Relaxed structures from a DFT study of LaCp3 adsorbed on hydroxylated α-Al2O3(0001), with 15.3 bridging OH per nm²

They can include metastable forms and reference structures, such as a clean host or a free molecule. Learned potentials proposed many of the starting structures, and made any amorphous part.

A slab (Al49C15H36LaO84), relaxed in r2SCAN+rVV10 with the first 35 atoms held:
185
Lattice="12.5758 0 0 -6.2879 10.891 0 0 0 28" pbc="T T F"
Al 0.001 0 5
Al 8.085 1.556 5
Al 3.594 3.112 5
Al -0.897 4.668 5
Al 7.187 6.224 5
Al 2.696 7.78 5
Al -1.796 9.335 5
O 11.002 0.59 5.137
O 1.299 1.069 5.137
O 3.871 1.453 5.137
O 6.511 2.146 5.137
O 9.383 2.625 5.137
O -0.621 3.009 5.137
O 2.019 3.702 5.137
O 4.892 4.181 5.137
O 7.464 4.565 5.137
O -2.472 5.258 5.137
O 0.401 5.737 5.137
O 2.972 6.121 5.137
O 5.612 6.814 5.137
O -4.091 7.293 5.137
O -1.519 7.677 5.137
O 1.121 8.369 5.137
O 3.994 8.848 5.137
O 6.565 9.233 5.137
O -3.37 9.925 5.137
O -0.498 10.404 5.137
O 2.074 10.789 5.137
Al 5.391 1.038 6.002
Al 0.899 2.594 6.002
Al 8.984 4.149 6.002
Al 4.492 5.705 6.002
Al 0.001 7.261 6.002
Al -4.49 8.817 6.002
Al 3.594 10.373 6.002
Al 2.695 0.519 6.282
Al 10.78 2.074 6.281
Al 6.289 3.631 6.282
Al 1.798 5.187 6.282
Al -2.695 6.742 6.279
Al 5.39 8.299 6.282
Al 0.899 9.855 6.279
O 4.275 0.067 7.28
O 6.789 0.559 7.277
O 9.598 0.932 7.28
O -0.215 1.621 7.279
O 2.297 2.119 7.284
O 5.107 2.492 7.283
O 7.869 3.176 7.28
O 10.381 3.67 7.275
O 0.618 4.044 7.282
O 3.377 4.732 7.286
O 5.888 5.224 7.281
O 8.698 5.6 7.277
O -1.114 6.288 7.277
O 1.401 6.782 7.278
O 4.206 7.154 7.282
O 6.969 7.844 7.281
O -3.093 8.337 7.275
O -0.284 8.711 7.277
O 2.477 9.401 7.277
O 4.992 9.894 7.277
O -4.776 10.268 7.278
Al -0.899 4.665 8.145
Al 2.695 7.782 8.148
Al -1.797 9.334 8.147
Al 0 0 8.152
Al 8.086 1.553 8.152
Al 3.596 3.111 8.158
Al 7.188 6.22 8.152
Al 5.389 1.037 8.611
Al 0.898 2.597 8.616
Al 8.98 4.146 8.611
Al 4.488 5.706 8.616
Al -0.004 7.261 8.608
Al -4.496 8.815 8.611
Al 3.591 10.374 8.612
O 8.359 0.118 9.466
O 11.187 0.476 9.469
O 1.114 0.967 9.467
O 3.867 1.679 9.463
O 6.698 2.033 9.463
O 9.198 2.517 9.467
O -0.629 3.229 9.455
O 2.214 3.597 9.49
O 4.696 4.084 9.49
O 7.462 4.786 9.462
O -2.291 5.145 9.461
O 0.211 5.631 9.456
O 2.969 6.328 9.482
O 5.795 6.698 9.47
O 8.298 7.184 9.463
O -1.523 7.897 9.46
O 1.305 8.255 9.462
O 3.804 8.741 9.457
O 6.563 9.456 9.463
O -3.188 9.811 9.46
O -0.682 10.296 9.46
Al 2.696 0.516 10.383
Al 10.781 2.071 10.395
Al 6.296 3.627 10.386
Al 1.781 5.186 10.393
Al -2.697 6.737 10.387
Al 5.39 8.296 10.387
Al 0.899 9.85 10.39
Al 12.555 0.016 10.726
Al 8.066 1.572 10.724
Al 3.58 3.127 10.74
Al -0.924 4.683 10.709
Al 7.167 6.241 10.723
Al 2.672 7.797 10.714
Al -1.82 9.345 10.712
O 5.131 2.649 11.548
O 0.629 4.198 11.523
O 6.931 0.444 11.605
H 4.847 0.587 11.574
O 9.606 1.097 11.571
O -0.418 1.542 11.624
O 2.449 2.002 11.622
H 0.333 2.159 11.626
O 7.667 3.094 11.629
O -2.048 3.561 11.602
O 6.05 5.102 11.613
O 8.708 5.767 11.567
O -1.315 6.209 11.614
O 1.536 6.664 11.588
H -0.57 6.835 11.619
O 4.208 7.335 11.558
O 6.762 7.761 11.62
O -2.947 8.222 11.603
O -0.281 8.877 11.567
O 2.268 9.313 11.628
O 5.142 9.777 11.611
O -4.762 10.437 11.567
O -2.207 10.878 11.596
H 8.425 3.703 11.65
H 3.926 5.254 11.735
H 7.515 8.375 11.655
H 3.018 9.931 11.658
O 3.183 4.619 11.774
H 6.452 4.786 12.427
H 4.323 7.67 12.448
H -2.577 7.953 12.447
H 7.289 0.179 12.456
H 9.777 1.334 12.482
H 2.822 1.709 12.46
H 5.325 2.798 12.474
H -1.713 3.328 12.471
H 0.767 4.391 12.452
H 8.873 6.01 12.478
H 1.809 6.452 12.484
H -0.128 9.137 12.475
H 5.513 9.498 12.452
H -4.601 10.678 12.479
H 5.383 6.438 13.43
H 4.32 1.092 13.483
H -0.191 5.463 13.607
H 0.036 2.747 13.847
H 3.034 7.665 14.08
C 4.281 1.607 14.432
C 4.888 6.426 14.389
H 6.232 2.699 14.494
C 0.204 4.91 14.45
C 0.265 3.492 14.6
C 3.655 7.052 14.725
La 3.062 4.273 14.816
C 5.299 2.43 14.976
H 2.385 0.85 15.299
C 3.283 1.44 15.408
C 5.378 5.791 15.54
H 6.298 5.23 15.606
C 0.564 5.488 15.679
C 0.65 3.221 15.924
H 0.576 6.546 15.889
C 3.409 6.804 16.091
C 4.933 2.742 16.302
H 0.767 2.242 16.36
C 3.681 2.148 16.565
C 0.864 4.451 16.587
C 4.454 6.002 16.59
H 2.574 7.171 16.665
H 5.513 3.325 17
H 3.14 2.2 17.499
H 1.158 4.574 17.621
H 4.55 5.651 17.608

A slab (Al49C15H36LaO84), relaxed in r2SCAN+rVV10 with the first 35 atoms held:
185
Lattice="12.5758 0 0 -6.2879 10.891 0 0 0 28" pbc="T T F"
Al 0.001 0 5
Al 8.085 1.556 5
Al 3.594 3.112 5
Al -0.897 4.668 5
Al 7.187 6.224 5
Al 2.696 7.78 5
Al -1.796 9.335 5
O 11.002 0.59 5.137
O 1.299 1.069 5.137
O 3.871 1.453 5.137
O 6.511 2.146 5.137
O 9.383 2.625 5.137
O -0.621 3.009 5.137
O 2.019 3.702 5.137
O 4.892 4.181 5.137
O 7.464 4.565 5.137
O -2.472 5.258 5.137
O 0.401 5.737 5.137
O 2.972 6.121 5.137
O 5.612 6.814 5.137
O -4.091 7.293 5.137
O -1.519 7.677 5.137
O 1.121 8.369 5.137
O 3.994 8.848 5.137
O 6.565 9.233 5.137
O -3.37 9.925 5.137
O -0.498 10.404 5.137
O 2.074 10.789 5.137
Al 5.391 1.038 6.002
Al 0.899 2.594 6.002
Al 8.984 4.149 6.002
Al 4.492 5.705 6.002
Al 0.001 7.261 6.002
Al -4.49 8.817 6.002
Al 3.594 10.373 6.002
Al 2.696 0.519 6.283
Al 10.779 2.074 6.279
Al 6.289 3.632 6.281
Al 1.798 5.187 6.281
Al -2.694 6.744 6.282
Al 5.391 8.298 6.281
Al 0.898 9.853 6.28
O 4.274 0.066 7.285
O 6.786 0.557 7.275
O 9.596 0.931 7.274
O -0.215 1.621 7.281
O 2.298 2.115 7.282
O 5.103 2.487 7.279
O 7.867 3.178 7.277
O 10.383 3.669 7.277
O 0.615 4.043 7.282
O 3.376 4.732 7.28
O 5.893 5.23 7.276
O 8.701 5.602 7.277
O -1.112 6.287 7.282
O 1.399 6.779 7.279
O 4.209 7.156 7.278
O 6.972 7.849 7.28
O -3.091 8.343 7.282
O -0.283 8.711 7.28
O 2.478 9.397 7.279
O 4.992 9.893 7.277
O -4.773 10.273 7.283
Al 8.083 1.553 8.145
Al -0.899 4.664 8.148
Al 6.287 10.889 8.15
Al 3.595 3.112 8.151
Al 7.191 6.229 8.152
Al 2.697 7.776 8.152
Al -1.793 9.333 8.158
Al 5.385 1.036 8.613
Al 0.896 2.594 8.61
Al 8.98 4.152 8.607
Al 4.497 5.709 8.609
Al -0.002 7.257 8.614
Al -4.488 8.826 8.619
Al 3.586 10.368 8.609
O 8.355 0.115 9.454
O 11.179 0.477 9.459
O 1.11 0.982 9.483
O 3.871 1.674 9.482
O 6.692 2.033 9.46
O 9.188 2.515 9.451
O -0.627 3.223 9.471
O 2.204 3.584 9.477
O 4.718 4.075 9.453
O 7.468 4.796 9.457
O -2.284 5.145 9.459
O 0.222 5.618 9.473
O 2.974 6.344 9.458
O 5.799 6.705 9.466
O 8.303 7.192 9.465
O -1.518 7.899 9.463
O 1.305 8.249 9.468
O 3.806 8.741 9.466
O 6.565 9.465 9.466
O -3.189 9.824 9.489
O -0.686 10.298 9.469
Al 2.694 0.535 10.43
Al 10.741 2.061 10.378
Al 6.309 3.641 10.384
Al 1.815 5.183 10.376
Al -2.687 6.739 10.392
Al 5.39 8.301 10.39
Al 0.9 9.842 10.384
Al 12.545 0.03 10.714
Al 8.045 1.567 10.713
Al 3.626 3.127 10.719
Al -0.92 4.676 10.713
Al 7.171 6.252 10.725
Al 2.673 7.791 10.727
Al -1.816 9.361 10.732
O 6.934 0.426 11.598
O 9.576 1.09 11.558
O -0.489 1.535 11.632
H 0.105 2.295 11.638
O 5.154 2.667 11.555
O 7.676 3.101 11.604
O 10.506 3.56 11.582
H 8.44 3.701 11.635
O 0.626 4.148 11.598
O 3.193 4.659 11.59
O 6.049 5.119 11.606
H 3.935 5.288 11.632
O 8.71 5.776 11.568
O -1.306 6.191 11.623
O 1.543 6.642 11.601
O 4.216 7.321 11.568
O 6.762 7.775 11.619
O -2.933 8.216 11.602
H 7.515 8.388 11.638
O -0.277 8.872 11.571
O 2.268 9.31 11.627
O 5.138 9.787 11.606
O -4.786 10.491 11.585
H 4.834 0.608 11.658
O 2.559 2.013 11.711
H -0.561 6.814 11.654
H 3.022 9.923 11.655
O -2.209 10.884 11.659
H 1.754 2.531 11.826
H 7.328 0.131 12.423
H 6.428 4.836 12.442
H -2.571 7.939 12.448
H 5.52 9.513 12.444
H 9.751 1.319 12.471
H 5.271 2.919 12.472
H -1.806 3.341 12.478
H 0.701 4.476 12.501
H 8.868 6.015 12.482
H 1.89 6.39 12.46
H 4.389 7.554 12.48
H -0.115 9.132 12.478
H -4.662 10.808 12.482
H 6.617 1.839 13.395
H -4.051 9.165 13.367
H 2.401 4.107 13.553
H 0.4 2.257 13.771
C 6.249 1.832 14.408
C -3.827 9.435 14.384
C 2.043 3.633 14.458
C 1.024 2.643 14.566
H -1.692 8.815 14.587
H 5.618 3.952 14.713
La 3.451 1.218 14.882
C -2.583 9.244 15.027
C 5.737 2.949 15.104
H -5.754 10.256 15.13
H 0.314 10.622 15.065
C 6.257 0.731 15.29
C -4.721 9.999 15.315
C 2.598 3.818 15.735
C 0.965 2.234 15.91
H 3.395 4.502 15.982
H 0.285 1.504 16.322
C 5.442 2.541 16.422
C -2.716 9.674 16.362
C 5.763 1.174 16.538
C -4.03 10.159 16.539
C 1.958 2.933 16.63
H -1.949 9.629 17.12
H 5.056 3.166 17.214
H 5.681 0.586 17.439
H -4.44 10.552 17.458
H 2.154 2.845 17.69

A slab (Al49C15H36LaO84), relaxed in r2SCAN+rVV10 with the first 35 atoms held:
185
Lattice="12.5758 0 0 -6.2879 10.891 0 0 0 28" pbc="T T F"
Al 0.001 0 5
Al 8.085 1.556 5
Al 3.594 3.112 5
Al -0.897 4.668 5
Al 7.187 6.224 5
Al 2.696 7.78 5
Al -1.796 9.335 5
O 11.002 0.59 5.137
O 1.299 1.069 5.137
O 3.871 1.453 5.137
O 6.511 2.146 5.137
O 9.383 2.625 5.137
O -0.621 3.009 5.137
O 2.019 3.702 5.137
O 4.892 4.181 5.137
O 7.464 4.565 5.137
O -2.472 5.258 5.137
O 0.401 5.737 5.137
O 2.972 6.121 5.137
O 5.612 6.814 5.137
O -4.091 7.293 5.137
O -1.519 7.677 5.137
O 1.121 8.369 5.137
O 3.994 8.848 5.137
O 6.565 9.233 5.137
O -3.37 9.925 5.137
O -0.498 10.404 5.137
O 2.074 10.789 5.137
Al 5.391 1.038 6.002
Al 0.899 2.594 6.002
Al 8.984 4.149 6.002
Al 4.492 5.705 6.002
Al 0.001 7.261 6.002
Al -4.49 8.817 6.002
Al 3.594 10.373 6.002
Al 2.696 0.519 6.281
Al 10.779 2.075 6.279
Al 6.289 3.632 6.282
Al 1.797 5.187 6.28
Al -2.695 6.743 6.282
Al 5.391 8.298 6.281
Al 0.899 9.854 6.281
O 4.276 0.065 7.285
O 6.787 0.557 7.281
O 9.597 0.932 7.277
O -0.216 1.621 7.277
O 2.3 2.114 7.278
O 5.104 2.486 7.282
O 7.867 3.176 7.281
O 10.381 3.67 7.275
O 0.614 4.044 7.277
O 3.376 4.734 7.277
O 5.891 5.227 7.277
O 8.698 5.601 7.278
O -1.115 6.29 7.279
O 1.399 6.782 7.277
O 4.208 7.156 7.28
O 6.971 7.845 7.279
O -3.092 8.342 7.284
O -0.283 8.715 7.283
O 2.48 9.399 7.28
O 4.992 9.894 7.275
O -4.771 10.268 7.282
Al 3.593 3.114 8.148
Al -0.899 4.666 8.147
Al 6.288 10.889 8.146
Al 8.086 1.553 8.151
Al 7.187 6.224 8.152
Al 2.696 7.777 8.152
Al -1.793 9.334 8.158
Al 5.386 1.038 8.615
Al 0.894 2.593 8.607
Al 8.979 4.148 8.611
Al 4.49 5.707 8.612
Al -0.001 7.261 8.611
Al -4.492 8.821 8.616
Al 3.591 10.37 8.611
O 8.361 0.118 9.461
O 11.184 0.477 9.461
O 1.109 0.963 9.456
O 3.868 1.661 9.482
O 6.693 2.03 9.469
O 9.197 2.517 9.463
O -0.625 3.23 9.46
O 2.203 3.588 9.462
O 4.703 4.074 9.456
O 7.461 4.789 9.463
O -2.29 5.143 9.46
O 0.216 5.628 9.46
O 2.97 6.341 9.466
O 5.797 6.699 9.469
O 8.3 7.19 9.467
O -1.523 7.902 9.462
O 1.309 8.256 9.463
O 3.809 8.741 9.467
O 6.557 9.453 9.455
O -3.174 9.822 9.489
O -0.693 10.307 9.489
Al 2.68 0.518 10.393
Al 10.778 2.069 10.387
Al 6.289 3.628 10.386
Al 1.797 5.182 10.39
Al -2.694 6.74 10.383
Al 5.393 8.294 10.394
Al 0.907 9.85 10.386
Al 12.551 0.015 10.71
Al 8.066 1.573 10.722
Al 3.57 3.13 10.713
Al -0.922 4.677 10.712
Al 7.166 6.239 10.726
Al 2.677 7.795 10.724
Al -1.809 9.351 10.739
O -0.258 8.871 11.546
O -4.759 10.421 11.523
O 6.947 0.434 11.611
O 9.607 1.099 11.567
O -0.416 1.542 11.614
O 2.435 1.997 11.586
H 0.328 2.169 11.617
O 5.106 2.667 11.558
O 7.66 3.093 11.619
O -2.049 3.555 11.603
O 0.618 4.21 11.567
O 3.167 4.645 11.628
O 6.04 5.109 11.611
O 8.712 5.77 11.567
O -1.309 6.211 11.596
O 1.543 6.668 11.606
H -0.543 6.812 11.576
O 4.217 7.32 11.57
O 6.768 7.765 11.625
O -2.943 8.227 11.619
H 7.52 8.381 11.628
O 2.278 9.317 11.63
O 5.139 9.784 11.603
H 4.828 0.588 11.729
H 8.414 3.707 11.655
H 3.917 5.263 11.657
H 3.035 9.927 11.652
O -2.202 10.844 11.774
H 7.343 0.12 12.429
H 5.219 3.002 12.447
H -1.679 3.285 12.447
H 9.772 1.341 12.478
H 2.697 1.788 12.486
H 0.769 4.473 12.475
H 6.412 4.83 12.452
H 8.875 6.007 12.48
H 1.902 6.402 12.456
H 4.389 7.555 12.482
H -2.58 7.942 12.463
H -0.064 9.014 12.473
H 5.477 9.546 12.47
H -4.609 10.606 12.451
H 6.34 1.822 13.425
H -1.1 7.313 13.485
H 0.757 0.835 13.592
H 7.251 9.018 13.897
H 4.001 3.04 14.127
C 1.158 0.301 14.445
C 5.856 1.792 14.389
C -1.112 7.839 14.428
H 0.864 8.888 14.445
C -5.08 9.778 14.629
C 4.632 2.418 14.754
La -2.271 10.534 14.81
C -0.066 8.645 14.946
H -3.008 7.131 15.337
C -2.095 7.702 15.424
C 6.358 1.132 15.521
H 7.276 0.564 15.564
C 1.536 0.908 15.653
H 1.564 1.971 15.835
C -4.686 9.537 15.956
C 4.404 2.148 16.119
C -0.401 8.977 16.275
H -4.576 8.568 16.417
C 5.452 1.331 16.588
C -1.661 8.414 16.567
C -4.454 10.781 16.586
H 3.577 2.506 16.71
H 0.204 9.553 16.957
H -2.183 8.487 17.51
H 2.138 0.037 17.613
H 5.56 0.962 17.598

A slab (Al49C15H36LaO84), relaxed in r2SCAN+rVV10 with the first 35 atoms held:
185
Lattice="12.5758 0 0 -6.2879 10.891 0 0 0 28" pbc="T T F"
Al 0.001 0 5
Al 8.085 1.556 5
Al 3.594 3.112 5
Al -0.897 4.668 5
Al 7.187 6.224 5
Al 2.696 7.78 5
Al -1.796 9.335 5
O 11.002 0.59 5.137
O 1.299 1.069 5.137
O 3.871 1.453 5.137
O 6.511 2.146 5.137
O 9.383 2.625 5.137
O -0.621 3.009 5.137
O 2.019 3.702 5.137
O 4.892 4.181 5.137
O 7.464 4.565 5.137
O -2.472 5.258 5.137
O 0.401 5.737 5.137
O 2.972 6.121 5.137
O 5.612 6.814 5.137
O -4.091 7.293 5.137
O -1.519 7.677 5.137
O 1.121 8.369 5.137
O 3.994 8.848 5.137
O 6.565 9.233 5.137
O -3.37 9.925 5.137
O -0.498 10.404 5.137
O 2.074 10.789 5.137
Al 5.391 1.038 6.002
Al 0.899 2.594 6.002
Al 8.984 4.149 6.002
Al 4.492 5.705 6.002
Al 0.001 7.261 6.002
Al -4.49 8.817 6.002
Al 3.594 10.373 6.002
Al 2.695 0.52 6.281
Al 10.781 2.075 6.283
Al 6.289 3.631 6.279
Al 1.797 5.188 6.282
Al -2.694 6.742 6.281
Al 5.39 8.299 6.282
Al 0.9 9.854 6.281
O 4.274 0.066 7.279
O 6.791 0.558 7.276
O 9.603 0.931 7.28
O -0.216 1.622 7.286
O 2.296 2.115 7.278
O 5.108 2.489 7.274
O 7.871 3.175 7.28
O 10.383 3.672 7.278
O 0.613 4.046 7.279
O 3.377 4.733 7.279
O 5.891 5.226 7.274
O 8.698 5.601 7.278
O -1.118 6.292 7.282
O 1.397 6.784 7.277
O 4.207 7.156 7.278
O 6.97 7.846 7.28
O -3.094 8.341 7.282
O -0.286 8.712 7.279
O 2.481 9.4 7.28
O 4.997 9.894 7.284
O -4.775 10.269 7.282
Al 3.595 3.11 8.149
Al 7.185 6.221 8.145
Al -1.795 9.339 8.146
Al 0.004 0.002 8.162
Al 8.091 1.551 8.15
Al -0.896 4.668 8.153
Al 2.695 7.778 8.152
Al 5.391 1.04 8.607
Al 0.896 2.599 8.617
Al 8.982 4.144 8.611
Al 4.483 5.704 8.609
Al -0.005 7.266 8.614
Al -4.49 8.819 8.608
Al 3.599 10.372 8.617
O 3.875 1.687 9.448
O 8.367 0.118 9.464
O 11.196 0.47 9.485
O 1.114 0.965 9.476
O 6.7 2.028 9.463
O 9.205 2.517 9.465
O -0.621 3.235 9.472
O 2.2 3.6 9.466
O 4.711 4.075 9.46
O 7.458 4.778 9.459
O -2.294 5.147 9.465
O 0.206 5.639 9.465
O 2.967 6.347 9.461
O 5.793 6.693 9.461
O 8.29 7.185 9.467
O -1.535 7.909 9.468
O 1.304 8.259 9.466
O 3.813 8.741 9.465
O 6.581 9.448 9.479
O -3.199 9.826 9.481
O -0.678 10.297 9.456
Al 2.706 0.558 10.395
Al 10.79 2.07 10.401
Al 6.291 3.61 10.39
Al 1.791 5.193 10.396
Al -2.708 6.745 10.381
Al 5.395 8.286 10.382
Al 0.904 9.85 10.394
Al 0.011 0.007 10.743
Al 8.07 1.568 10.717
Al 3.585 3.154 10.716
Al -0.933 4.702 10.723
Al 7.147 6.197 10.711
Al 2.677 7.799 10.723
Al -1.805 9.371 10.706
O 4.093 0.008 11.594
O 6.94 0.44 11.601
H 4.844 0.624 11.631
O 9.607 1.111 11.581
O -0.401 1.538 11.644
O 2.45 2.032 11.568
O 5.115 2.647 11.562
O 7.667 3.088 11.622
O -2.04 3.557 11.621
H 8.421 3.699 11.649
O 0.599 4.248 11.589
O 3.172 4.667 11.613
O 6.027 5.085 11.604
O 8.702 5.78 11.559
O -1.351 6.237 11.616
O 1.546 6.678 11.609
O 4.22 7.321 11.568
O 6.756 7.713 11.63
H 7.6 8.182 11.603
O -3.013 8.289 11.601
O -0.289 8.876 11.568
O 2.271 9.318 11.623
O 5.178 9.752 11.604
H 0.352 2.156 11.651
H 3.914 5.293 11.655
H -0.603 6.858 11.653
H 3.011 9.946 11.656
O -4.754 10.584 11.714
H -4.333 9.734 11.886
H 2.756 1.71 12.42
H -1.628 3.279 12.444
H 5.549 9.464 12.443
H 7.299 0.177 12.453
H 9.699 1.443 12.476
H 5.273 2.89 12.474
H 0.696 4.588 12.48
H 6.389 4.823 12.454
H 8.894 5.947 12.482
H 1.914 6.414 12.457
H 4.367 7.574 12.479
H -2.703 8.029 12.476
H -0.121 9.097 12.484
H 2.009 3.447 13.402
H 4.198 10.74 13.399
H -2.666 9.916 13.599
H 7.762 8.241 13.796
C 10.734 0.002 14.436
C 1.968 3.137 14.433
C -3.192 9.633 14.501
C -4.33 8.782 14.6
H 3.957 2.158 14.692
H 10.494 2.207 14.703
La 0.937 0.502 14.994
C 10.747 1.24 15.118
C 3.008 2.463 15.114
H -0.021 3.855 15.136
H 4.898 8.83 15.134
C 0.915 3.354 15.345
C 4.822 9.887 15.347
C -2.912 10.127 15.786
C -4.736 8.764 15.948
H -2.106 10.797 16.041
H 7.011 8.203 16.352
C 11.12 0.994 16.456
C 2.598 2.274 16.452
C 1.306 2.822 16.594
C 5.072 10.501 16.596
C -3.882 9.617 16.679
H 11.194 1.732 17.24
H 3.174 1.808 17.237
H 0.735 2.856 17.51
H 5.363 9.998 17.507
H -3.928 9.803 17.743

The free adsorbate (C15H15La), relaxed in r2SCAN+rVV10:
31
C15H15La
La 0 0 0.003
C -2.604 -0.892 0.611
C -2.56 -0.866 -0.797
C -2.507 0.489 -1.206
C -2.532 1.296 -0.05
C -2.578 0.445 1.074
H -2.659 -1.777 1.229
H -2.576 -1.726 -1.45
H -2.49 0.844 -2.228
H -2.511 2.375 -0.029
H -2.625 0.761 2.107
C 1.706 1.994 -1.045
C 0.548 2.692 -0.626
C 0.508 2.661 0.782
C 1.642 1.944 1.235
C 2.387 1.545 0.105
H 2.033 1.862 -2.068
H -0.172 3.173 -1.272
H -0.248 3.114 1.407
H 1.911 1.766 2.267
H 3.311 0.987 0.119
C 2.036 -1.814 0.719
C 0.84 -2.462 1.111
C 0.145 -2.84 -0.057
C 0.897 -2.41 -1.169
C 2.071 -1.782 -0.689
H 2.793 -1.423 1.384
H 0.531 -2.666 2.127
H -0.8 -3.361 -0.092
H 0.64 -2.567 -2.208
H 2.861 -1.362 -1.295
